Relaxed point defects in TaCuTl2Te4 (C2/c)

Each is one defect in a periodic cell, named by the atoms that it adds and removes. Nearby atoms may have rearranged, and its site needn't be the most stable one. Unless it was free, the lattice is the bulk crystal's, which may come from another functional.

One Cu vacancy (Cu7Ta8Te32Tl16), relaxed in r2SCAN+rVV10:
63
Lattice="0 -11.7459 0 -4.7363 0 12.2077 -18.7983 -11.7459 11.3296" pbc="T T T"
Ta -1.184 -5.928 3.052
Cu -1.184 -2.997 3.052
Ta -1.184 -0.09 3.052
Te -6.525 -13.257 3.965
Te -6.526 -7.389 3.958
Tl -4.407 -10.322 4.607
Te -2.525 -7.378 4.72
Tl -4.406 -4.611 4.707
Te -2.524 -1.548 4.76
Te -9.353 -7.281 6.944
Te -9.347 -13.153 6.951
Tl -7.32 -10.159 7.001
Tl -7.346 -4.276 6.986
Te -12.342 -16.098 7.456
Te -12.343 -10.223 7.456
Te -5.313 -13.158 7.9
Te -5.305 -7.279 7.887
Cu -10.583 -17.559 8.717
Ta -10.583 -14.618 8.717
Cu -10.583 -11.684 8.717
Ta -10.583 -8.744 8.717
Ta -3.552 -11.679 9.156
Cu -3.552 -8.743 9.156
Ta -3.552 -5.802 9.156
Cu -3.552 -2.87 9.156
Te -8.824 -10.223 9.977
Te -8.825 -4.352 9.977
Tl -13.821 -16.022 10.447
Tl -13.846 -10.159 10.432
Te -11.82 -13.153 10.483
Te -11.813 -7.281 10.49
Tl -6.783 -13.065 10.944
Te -4.792 -10.21 10.92
Tl -6.749 -7.222 10.936
Te -4.816 -4.334 10.899
Te -18.642 -19.124 12.713
Tl -16.76 -16.357 12.726
Te -18.642 -13.293 12.674
Tl -16.76 -10.322 12.826
Te -11.625 -16.206 13.122
Te -11.639 -10.329 13.106
Tl -9.629 -13.25 13.26
Tl -9.61 -7.493 13.259
Te -14.641 -19.135 13.476
Te -14.642 -13.257 13.468
Te -7.6 -10.398 13.892
Te -7.62 -4.446 13.91
Ta -12.951 -14.739 14.821
Cu -12.951 -11.801 14.821
Ta -12.951 -8.87 14.821
Cu -12.951 -5.921 14.821
Te -18.282 -16.192 15.732
Te -18.303 -10.398 15.749
Tl -16.293 -19.239 16.383
Tl -16.273 -13.25 16.381
Te -14.278 -16.206 16.519
Te -14.264 -10.329 16.535
Te -21.111 -21.956 18.721
Tl -19.154 -18.968 18.705
Te -21.086 -16.08 18.742
Tl -19.12 -13.065 18.697
Te -20.59 -13.158 21.742
Te -20.598 -19.025 21.754
